Relaxed structures: Fd-3m Ti2C(100) on I4/mcm CuAl2(211)

4 cells of Ti2C(100) on 4 of CuAl2(211), with [001] along [11-3]; the film is strained by +2.4% and −3.1% in the plane and +0.8% along its normal. The learned potential PET-MAD placed the film on the substrate, for up to three pairs of terminations. DFT then relaxed up to 6 Å on each side of the interface, with the rest of the substrate held and the rest of the film rigid, and the same atoms of each slab alone.

The interface (80 Al, 48 C, 40 Cu and 96 Ti atoms), relaxed in r2SCAN+rVV10:
264
Lattice="3.5381 7.5546 0 -15.9262 7.5546 0 0 0 36" pbc="T T F"
Cu -12.676 7.14 6.533
Cu -7.81 7.14 6.533
Cu -2.944 7.14 6.533
Cu 1.922 7.14 6.533
Al -4.053 3.017 6.905
Al 0.813 3.017 6.905
Al -10.247 10.572 6.905
Al -5.381 10.572 6.905
Al -15.144 7.662 6.986
Al -10.278 7.662 6.986
Al -5.412 7.662 6.986
Al -0.546 7.662 6.986
Al -6.763 5.007 7.093
Al -1.897 5.007 7.093
Al -12.957 12.562 7.093
Al -8.091 12.562 7.093
Al -1.644 1.858 7.309
Al -12.704 9.413 7.309
Al -7.838 9.413 7.309
Al -2.972 9.413 7.309
Cu -9.193 5.418 7.536
Cu -4.327 5.418 7.536
Cu 0.539 5.418 7.536
Cu -10.521 12.973 7.536
Cu -5.538 3.693 8.805
Cu -0.672 3.693 8.805
Cu -11.732 11.248 8.805
Cu -6.866 11.248 8.805
Al -12.885 7.131 9.028
Al -8.019 7.131 9.028
Al -3.153 7.131 9.028
Al 1.713 7.131 9.028
Al 0.544 1.485 9.328
Al -10.516 9.04 9.328
Al -5.65 9.04 9.328
Al -0.784 9.04 9.328
Al -7.991 4.081 9.447
Al -3.124 4.081 9.447
Al 1.742 4.081 9.447
Al -9.319 11.636 9.447
Al -10.506 6.038 9.701
Al -5.64 6.038 9.701
Al -0.774 6.038 9.701
Al -11.834 13.593 9.701
Cu -1.878 1.936 9.933
Cu -12.938 9.49 9.933
Cu -8.072 9.49 9.933
Cu -3.206 9.49 9.933
Cu -14.141 7.77 11.118
Cu -9.275 7.77 11.118
Cu -4.409 7.77 11.118
Cu 0.457 7.77 11.118
Al -5.523 3.684 11.333
Al -0.657 3.683 11.333
Al -11.717 11.238 11.333
Al -6.851 11.238 11.333
Al -8.037 5.612 11.626
Al -3.171 5.612 11.626
Al 1.695 5.612 11.626
Al -9.365 13.166 11.626
Al -0.664 0.647 11.731
Al -11.724 8.201 11.731
Al -6.858 8.201 11.731
Al -1.992 8.201 11.731
Al -14.253 10.128 11.973
Al -4.517 10.116 11.96
Al -3.117 2.601 12.144
Al -9.321 10.083 12.139
Cu -5.585 6.043 12.21
Cu -0.815 6.057 12.321
Cu -11.765 13.61 12.309
Cu -10.547 6.035 12.399
Cu -6.85 4.327 13.297
Cu -13.093 11.888 13.291
Al -4.201 7.684 13.621
Al -13.967 7.794 13.646
Cu -1.903 4.286 13.679
Cu -8.218 11.823 13.684
Al -9.301 7.786 13.798
Al 0.292 7.865 13.816
Al -1.941 9.844 13.785
Al -0.889 1.977 13.934
Al -10.71 11.739 13.851
Al 0.548 5.031 14.032
Al -6.957 9.669 13.984
Al -9.278 4.78 14.122
Al -4.367 4.751 14.069
Al -6.831 6.747 14.188
Al 2.791 6.798 14.289
Cu -14.236 10.142 14.43
Cu -4.501 10.099 14.399
Al -11.797 9.207 14.647
Al -11.444 6.438 14.938
Al -1.907 6.525 14.868
Cu -3.223 2.54 14.974
Cu -9.324 9.978 15.021
Al -7.039 4.477 15.671
Cu -5.562 8.286 15.675
Cu -15.325 8.401 15.746
Al -13.185 12.05 15.684
Al -10.792 13.518 15.725
Al -0.125 3.405 15.944
Al -3.056 8.848 15.89
Al -5.018 5.987 16.348
Cu -7.276 6.723 16.641
Al -1.733 1.311 16.678
Al -4.92 3.266 16.737
Al -2.469 4.486 16.714
Al 0.535 5.904 16.698
Cu -12.867 7.593 16.695
Cu -10.286 8.175 16.653
Al -7.641 9.155 16.745
Al -8.442 11.892 16.67
Al -9.399 5.495 16.822
Cu 3 6.566 16.837
Cu -0.726 8.159 16.767
Al -5.13 10.376 16.77
Al -11.06 10.851 16.766
Al -13.789 9.923 16.911
Cu -3.084 6.993 17.26
Ti -7.058 4.428 18.475
Ti -10.591 13.005 18.535
Ti -0.423 3.519 18.606
Ti -15.054 8.161 18.585
C 0.544 5.352 18.701
C -13.167 7.265 18.7
C -10.283 8.231 18.706
Ti -5.548 8.244 18.657
Ti -2.671 9.189 18.706
Ti -9.352 10.096 18.736
C -4.561 10.146 18.704
Ti -13.456 12.065 18.704
Ti -3.266 2.527 18.819
C -5.217 3.411 18.756
C -2.273 4.393 18.779
Ti -4.202 5.244 18.845
Ti -11.273 6.375 18.758
Ti -8.448 7.317 18.815
Ti -12.142 9.114 18.838
C -7.483 9.142 18.774
Ti -6.551 11.033 18.821
C -12.482 13.923 18.753
Ti -1.32 6.269 18.866
Ti 1.457 7.254 18.872
Ti 0.636 5.308 20.832
Ti -13.099 7.227 20.826
C -5.427 8.188 20.816
Ti -7.332 9.101 20.849
Ti -4.631 10.125 20.795
C -13.374 11.972 20.836
Ti -12.569 13.896 20.835
C -3.211 2.515 20.912
Ti -5.13 3.419 20.864
Ti -2.391 4.423 20.884
C -4.31 5.339 20.911
Ti -6.233 6.248 20.919
C -11.195 6.311 20.874
C 1.454 7.234 20.942
Ti -3.512 7.285 20.93
Ti -10.369 8.223 20.852
C -12.279 9.145 20.907
Ti -14.198 10.048 20.933
C -6.54 11.029 20.9
Ti -11.463 11.077 20.946
Ti -1.284 1.618 20.974
Ti -9.27 5.402 20.959
Ti -0.477 8.144 20.985
Ti -8.466 11.951 20.966
Ti -3.138 2.477 23.009
Ti -4.401 5.41 22.994
Ti -11.109 6.268 22.987
C -6.312 6.307 23.035
C -3.442 7.253 23.04
Ti 1.367 7.289 23.019
Ti -5.354 8.15 22.952
Ti -12.36 9.19 22.99
C -14.269 10.087 23.042
C -11.403 11.034 23.048
Ti -6.609 11.074 22.997
Ti -13.313 11.932 22.97
C -1.222 1.583 23.063
Ti -0.255 3.426 23.114
Ti -7.278 4.462 23.11
C -9.195 5.364 23.053
Ti -1.526 6.35 23.109
Ti -8.226 7.202 23.101
Ti -15.23 8.242 23.113
C -0.553 8.187 23.067
Ti -2.478 9.093 23.11
Ti -9.488 10.135 23.112
C -8.521 11.976 23.057
Ti -10.44 12.878 23.116
Ti -1.151 1.553 25.149
Ti -9.114 5.331 25.149
Ti -6.386 6.342 25.149
Ti -3.363 7.219 25.149
Ti -0.635 8.23 25.149
Ti -14.349 10.119 25.149
Ti -11.326 10.997 25.149
Ti -8.598 12.008 25.149
C -0.337 3.472 25.216
C -7.198 4.421 25.215
C -1.448 6.309 25.215
C -8.3 7.249 25.216
C -15.161 8.198 25.215
C -2.55 9.138 25.216
C -9.411 10.087 25.215
C -10.513 12.915 25.216
Ti -5.283 3.511 25.26
Ti -2.253 4.386 25.261
Ti 0.468 5.399 25.26
Ti -13.246 7.288 25.26
Ti -10.216 8.163 25.261
Ti -7.495 9.177 25.26
Ti -4.466 10.051 25.261
Ti -12.429 13.829 25.261
Ti -0.419 3.518 27.32
Ti -7.12 4.38 27.321
Ti -1.37 6.268 27.321
Ti -8.382 7.295 27.32
Ti -15.084 8.157 27.321
Ti -2.631 9.184 27.32
Ti -9.333 10.046 27.321
Ti -10.594 12.961 27.32
Ti -3.291 2.558 27.37
C -5.199 3.477 27.352
C -2.34 4.416 27.352
Ti -4.251 5.339 27.372
C 0.552 5.366 27.352
Ti -11.255 6.335 27.37
Ti 1.499 7.228 27.372
C -13.162 7.254 27.352
C -10.303 8.193 27.352
Ti -5.504 8.224 27.37
Ti -12.214 9.116 27.372
C -7.411 9.143 27.352
C -4.552 10.082 27.352
Ti -6.464 11.005 27.372
Ti -13.467 12.001 27.37
C -12.515 13.859 27.352
Ti -1.338 1.618 29.377
Ti -5.113 3.453 29.416
Ti -2.429 4.439 29.415
Ti 0.638 5.341 29.416
Ti -9.301 5.395 29.377
Ti -6.199 6.275 29.382
Ti -13.076 7.23 29.416
Ti -3.55 7.284 29.377
Ti -10.392 8.216 29.415
Ti -0.449 8.163 29.382
Ti -7.325 9.119 29.416
Ti -14.162 10.052 29.382
Ti -4.641 10.105 29.415
Ti -11.514 11.061 29.377
Ti -8.412 11.941 29.382
Ti -12.604 13.882 29.415
C -3.228 2.52 29.578
C -4.311 5.371 29.583
C -11.191 6.298 29.578
C 1.439 7.259 29.583
C -5.44 8.186 29.578
C -12.274 9.148 29.583
C -6.524 11.037 29.583
C -13.403 11.963 29.578

The strained slab of Fd-3m Ti2C(100) alone (48 C and 96 Ti atoms), relaxed in r2SCAN+rVV10:
144
Lattice="3.5381 7.5546 0 -15.9262 7.5546 0 0 0 24" pbc="T T F"
C -5.215 3.445 6.526
C -2.324 4.427 6.525
C 0.536 5.334 6.525
C -13.177 7.223 6.525
C -10.287 8.204 6.525
C -7.427 9.111 6.526
C -4.536 10.093 6.525
C -12.499 13.87 6.525
Ti -3.303 2.587 6.704
Ti -0.449 3.55 6.733
Ti -7.089 4.323 6.734
Ti -4.235 5.286 6.704
Ti -1.339 6.212 6.733
Ti -11.266 6.364 6.704
Ti 1.516 7.175 6.704
Ti -8.412 7.327 6.734
Ti -15.052 8.1 6.733
Ti -5.516 8.253 6.704
Ti -12.198 9.063 6.704
Ti -2.661 9.216 6.734
Ti -9.302 9.989 6.734
Ti -6.447 10.952 6.704
Ti -13.479 12.03 6.704
Ti -10.624 12.993 6.734
Ti -5.145 3.428 8.711
Ti -2.393 4.445 8.711
Ti 0.605 5.316 8.711
Ti -13.108 7.205 8.711
Ti -10.356 8.222 8.711
Ti -7.358 9.093 8.711
Ti -4.605 10.111 8.711
Ti -12.568 13.888 8.711
Ti -1.316 1.609 8.797
C -3.224 2.531 8.77
C -4.314 5.342 8.77
Ti -9.279 5.386 8.797
C -11.187 6.308 8.77
Ti -6.223 6.264 8.797
C 1.436 7.23 8.77
Ti -3.528 7.275 8.797
C -5.436 8.197 8.77
Ti -0.472 8.152 8.797
C -12.277 9.119 8.77
Ti -14.186 10.041 8.797
C -6.527 11.008 8.77
Ti -11.491 11.052 8.797
Ti -8.435 11.93 8.797
C -13.399 11.974 8.77
C -1.227 1.576 10.909
Ti -3.142 2.473 10.859
C -9.19 5.353 10.909
Ti -4.396 5.4 10.859
Ti -11.105 6.25 10.859
C -6.311 6.297 10.909
C -3.44 7.242 10.909
Ti 1.354 7.288 10.859
Ti -5.354 8.139 10.859
C -0.56 8.185 10.909
Ti -12.36 9.177 10.859
C -14.274 10.074 10.909
C -11.403 11.019 10.909
Ti -6.609 11.066 10.859
Ti -13.317 11.916 10.859
C -8.523 11.963 10.909
Ti -0.263 3.412 10.976
Ti -7.274 4.46 10.975
Ti -1.524 6.348 10.975
Ti -8.226 7.19 10.976
Ti -15.237 8.237 10.975
Ti -2.476 9.078 10.976
Ti -9.487 10.126 10.975
Ti -10.439 12.856 10.976
Ti -1.151 1.542 13.012
Ti -9.114 5.319 13.012
Ti -6.386 6.33 13.012
Ti -3.363 7.208 13.012
Ti -0.636 8.219 13.012
Ti -14.349 10.107 13.012
Ti -11.326 10.985 13.012
Ti -8.599 11.996 13.012
Ti -5.283 3.499 13.123
C -0.338 3.46 13.079
C -7.199 4.409 13.078
Ti -2.254 4.374 13.124
Ti 0.467 5.388 13.123
C -1.448 6.298 13.078
C -8.301 7.237 13.079
Ti -13.246 7.276 13.123
C -15.162 8.187 13.078
Ti -10.217 8.151 13.124
C -2.55 9.126 13.079
Ti -7.496 9.165 13.123
Ti -4.466 10.04 13.124
C -9.411 10.075 13.078
C -10.513 12.903 13.079
Ti -12.429 13.817 13.124
Ti -3.292 2.546 15.233
C -5.199 3.466 15.215
Ti -0.419 3.506 15.183
Ti -7.121 4.368 15.184
C -2.34 4.404 15.215
Ti -4.252 5.327 15.235
C 0.551 5.354 15.215
Ti -11.255 6.324 15.233
Ti -1.37 6.257 15.184
C -13.162 7.243 15.215
Ti 1.499 7.216 15.235
Ti -8.382 7.283 15.183
Ti -15.084 8.146 15.184
C -10.303 8.182 15.215
Ti -5.504 8.213 15.233
Ti -12.215 9.105 15.235
C -7.412 9.132 15.215
Ti -2.632 9.172 15.183
Ti -9.333 10.034 15.184
C -4.553 10.07 15.215
Ti -6.464 10.993 15.235
Ti -13.467 11.99 15.233
Ti -10.595 12.949 15.183
C -12.516 13.847 15.215
Ti -1.338 1.606 17.24
Ti -9.302 5.384 17.24
Ti -6.2 6.263 17.245
Ti -3.551 7.272 17.24
Ti -0.449 8.152 17.245
Ti -14.163 10.041 17.245
Ti -11.514 11.05 17.24
Ti -8.412 11.929 17.245
Ti -5.113 3.441 17.279
Ti -2.429 4.427 17.278
Ti 0.638 5.33 17.279
Ti -13.076 7.218 17.279
Ti -10.392 8.205 17.278
Ti -7.325 9.107 17.279
Ti -4.642 10.093 17.278
Ti -12.605 13.871 17.278
C -3.228 2.509 17.441
C -4.312 5.359 17.447
C -11.192 6.286 17.441
C 1.439 7.248 17.447
C -5.441 8.175 17.441
C -12.275 9.137 17.447
C -6.524 11.025 17.447
C -13.404 11.952 17.441
